Relaxed surfaces of SnV6O12 (R-3)

Miller indices refer to the conventional cell with roughly a = 9.1 Å, c = 8.4 Å. A slab's termination, or an adsorbate's site, needn't be the most stable one. Unless it was free, the lattice is the bulk crystal's, which may come from another functional.

A (4-3-11) slab (60 O, 5 Sn and 30 V atoms, net moment 48 μB), relaxed in r2SCAN with the first 41 atoms held:
95
Lattice="7.5296 0 0 -0.6633 12.1299 0 0 0 26.2705" pbc="T T F"
O 5.254 7.656 10.91
V 2.957 1.817 11.147
V 6.759 6.159 11.157
O 6.152 3.714 11.438
O 0.199 7.814 11.572
O 4.143 0.349 11.674
O 2.723 8.482 11.662
Sn 3.101 10.48 11.668
O 6.667 1.016 11.763
O 0.714 5.116 11.897
V 0.108 2.672 12.179
V 3.91 7.013 12.188
O 1.612 1.174 12.426
V -0.165 11.7 12.554
O 3.27 5.206 12.66
O 6.528 9.804 12.661
O 5.654 5.916 12.753
O 1.383 10.515 12.754
V 4.817 4.02 12.861
O 3.703 2.416 12.989
V 5.208 0.919 13.236
V 0.743 8.707 13.226
O 3.938 10.604 13.517
O 6.178 2.574 13.652
O 1.173 3.242 13.741
Sn 1.551 5.24 13.747
O 1.929 7.238 13.753
O 4.453 7.906 13.842
O 6.029 12.006 13.976
V 2.359 1.773 14.267
V 5.423 9.561 14.258
O 6.928 8.064 14.505
V 5.814 6.46 14.633
O 4.977 4.564 14.74
O 1.056 12.096 14.74
O 4.104 0.676 14.832
O -0.168 5.274 14.833
V 2.603 10.91 14.94
O 1.489 9.306 15.068
V 6.721 3.467 15.306
V 2.994 7.809 15.315
O 1.398 11.475 7.607
O 2.116 2.189 7.723
O 4.1 11.424 7.968
V 3.323 0.713 8.167
O 7.046 3.217 8.501
O 3.096 8.194 8.635
O 5.444 8.739 8.711
O 7.394 0.618 8.784
V 3.985 9.902 8.761
V 0.822 2.09 8.861
V 4.599 7.161 9.238
V 0.816 11.042 9.157
O 4.751 1.594 9.374
O 5.573 5.582 9.358
O 0.37 9.166 9.407
Sn 5.384 3.552 9.58
O 2.205 0.707 9.728
O 0.82 6.155 9.705
O 2.433 10.406 9.799
V 1.651 7.833 10.041
V 6.064 0.187 10.11
O 3.551 3.649 10.431
O 3.195 6.411 10.376
O 1.204 2.906 10.489
O 4.813 10.425 10.453
V 2.039 4.935 10.551
V 6.465 9.241 10.691
O -0.39 11.168 10.677
O 2.459 5.437 15.503
O 3.973 9.428 15.723
Sn 7.494 0.064 15.808
O 2.932 2.747 15.895
O 0.486 1.977 16.01
O 6.426 10.162 16.118
O 4.512 6.688 16.156
V 0.191 8.516 16.268
V 3.891 4.432 16.399
O 5.381 2.758 16.618
V 4.077 1.189 16.755
V 1.037 5.783 16.793
O 1.793 7.57 16.826
O 2.884 11.422 16.775
O 5.861 0.201 17.034
O -0.095 4.211 17.015
O 7.002 6.963 17.143
V 4.572 10.528 17.135
V 1.526 2.851 17.518
O 2.269 4.54 17.727
O 2.978 1.68 18.017
V 6.249 3.41 18.138
O 5.014 4.748 18.201
Sn 5.128 6.904 18.181
O 4.641 9.829 18.564
O 0.056 2.614 18.88

A (10-10) slab (48 O, 4 Sn and 24 V atoms, net moment 36 μB), relaxed in r2SCAN with the first 28 atoms held:
76
Lattice="8.2175 0 0 0 8.9469 0 0 0 24.6792" pbc="T T F"
V 0.191 3.679 10.395
O 7.782 1.746 10.819
V 5.67 2.069 10.772
O 3.737 1.765 10.886
Sn 2.739 0 11.048
O 1.741 7.182 11.21
V 8.026 6.878 11.325
O 5.914 7.201 11.278
V 5.287 5.268 11.701
V 2.93 3.2 11.978
O 3.175 5.148 12.004
O 7.22 5.216 12.022
O 5.042 3.402 12.234
O 0.998 3.451 12.184
O 5.914 1.072 12.446
O 1.741 1.022 12.496
V 8.026 1.274 12.702
O 3.737 8.205 12.657
O 7.782 8.273 12.675
V 5.67 8.152 12.978
O 5.042 6.219 13.402
V 2.93 6.542 13.354
O 0.998 6.238 13.469
Sn 0 4.473 13.631
O 7.22 2.709 13.793
V 5.287 2.405 13.908
O 3.175 2.728 13.86
V 2.548 0.795 14.284
O 6.663 1.449 7.336
O 3.206 1.252 7.422
O 4.644 8.236 7.603
O 0.678 8.468 7.579
V 5.117 1.035 7.874
V 2.673 8.385 8.021
O 6.775 6.467 8.086
Sn 5.648 4.404 8.186
O 2.051 6.5 8.187
V 0.221 6.925 8.428
O 4.601 2.593 8.818
O 0.645 2.697 8.791
V 7.976 0.917 8.946
V 2.639 2.326 8.981
O 1.771 0.633 9.41
V 5.534 7.462 9.358
O 5.849 0.502 9.505
O 3.629 7.767 9.701
O 4.657 5.547 9.78
O 7.886 8.007 9.781
O 0.456 5.556 9.881
O 6.557 3.701 10.012
V 2.612 5.837 10.041
O 2.398 3.879 10.068
O 0.342 0.595 14.611
V 0.127 7.583 14.638
O 4.4 0.772 14.667
O 2.283 7.864 14.798
O 3.071 5.414 14.898
O 6.299 7.873 14.899
O 7.328 5.653 14.979
O 5.108 3.971 15.174
O 0.968 3.841 15.269
V 5.423 5.958 15.321
V 0.1 2.147 15.698
V 2.981 3.557 15.733
O 2.094 1.777 15.888
O 6.356 1.88 15.862
V 2.518 6.495 16.251
Sn 5.309 0.07 16.494
O 0.689 6.921 16.492
O 4.182 6.953 16.594
V 0.066 5.036 16.658
V 5.84 3.439 16.806
O 2.061 4.952 17.101
O 6.313 5.185 17.076
O 4.294 3.024 17.343
O 7.75 3.222 17.257
